Trigonal Mn2Rh3P from first principles

Mn2Rh3P was built from Mn2Rh3Sb (P-3m1; itself a constructed crystal) by replacing Sb by P.

Method
Structure relaxed by PBEsol in the program VASP. Relaxed separately: the machine-learned potential PET-OMat-S and r2SCAN (GPAW).

Computing times, on virtual CPUs of a shared Intel Xeon server
Method | k-points | One run
PBEsol (VASP) | 9×9×7 | not given
r2SCAN (GPAW) | 9×9×7 | 5.2 min on 8 CPUs
TM (VASP) | 9×9×7 | not given
PET-OMat-S | n/a | under 1 s on 1 CPU
PBEsol+DMFT (w2dynamics) | 12×12×8 | not given
One run is the wall time to compute the 6-atom cell from scratch, at fixed geometry with those k-points, plus any analysis of its bands, orbitals and charges, which differs between methods. DMFT's k-points and times are for primitive cells, which can have fewer atoms, and one run covers its bands and all the iterations of its loop.

A machine-learned potential finds that this structure, once disturbed, distorts and gains at least 40 meV per atom. The formation energy's elemental references include antiferromagnetic fcc Mn and orthorhombic P. Bulk Mn2Rh3P was computed with parallel spins. At its relaxed geometry under PBEsol, one antiparallel start ends within 15 meV per magnetic atom, so the true order is left open.

Structure
The crystal is trigonal (P-3m1). Its primitive cell in JSON:
{"lattice_angstrom": [[-2.0923, 3.6239, 0.0], [-2.0923, -3.6239, 0.0], [0.0, 0.0, 5.179]], "species": ["Mn", "Mn", "Rh", "Rh", "Rh", "P"], "fractional": [[0.3333, 0.6667, 0.1561], [0.6667, 0.3333, 0.8439], [0.0, 0.0, 0.0], [0.3333, 0.6667, 0.65], [0.6667, 0.3333, 0.35], [0.0, 0.0, 0.5]]}

Stability
At 0 K, PET-OMat-S finds it unstable, with imaginary vibration at the zone centre (down to 63i cm⁻¹).

Properties
Formation energy (eV/atom): PBEsol gives −0.250, PET-OMat-S gives −0.288, r2SCAN gives −0.463
Spin moment per atom (μB): PBEsol gives 1.55, r2SCAN gives 1.67
Volume per atom (Å³): PBEsol gives 13.09, PET-OMat-S gives 13.64, r2SCAN gives 13.70
Bulk modulus (GPa): PET-OMat-S gives 165

It has no band gap in PBEsol, and the states at the Fermi level are mainly Rh d and Mn d. Dynamical mean-field theory (PBEsol+DMFT in w2dynamics; U = 6 eV and J = 0.76 eV on Mn d; U = 4.5 eV and J = 0.67 eV on Rh d; a static U of 2 eV on P p) describes the paramagnet at 600 K. Such results depend on U and J, and some true Mott insulators stay metals. The paramagnet is a bad metal, in which d electrons of Mn scatter too strongly to form quasiparticles, so it has no mass enhancement. It has unscreened d moments of up to 3.8 μB.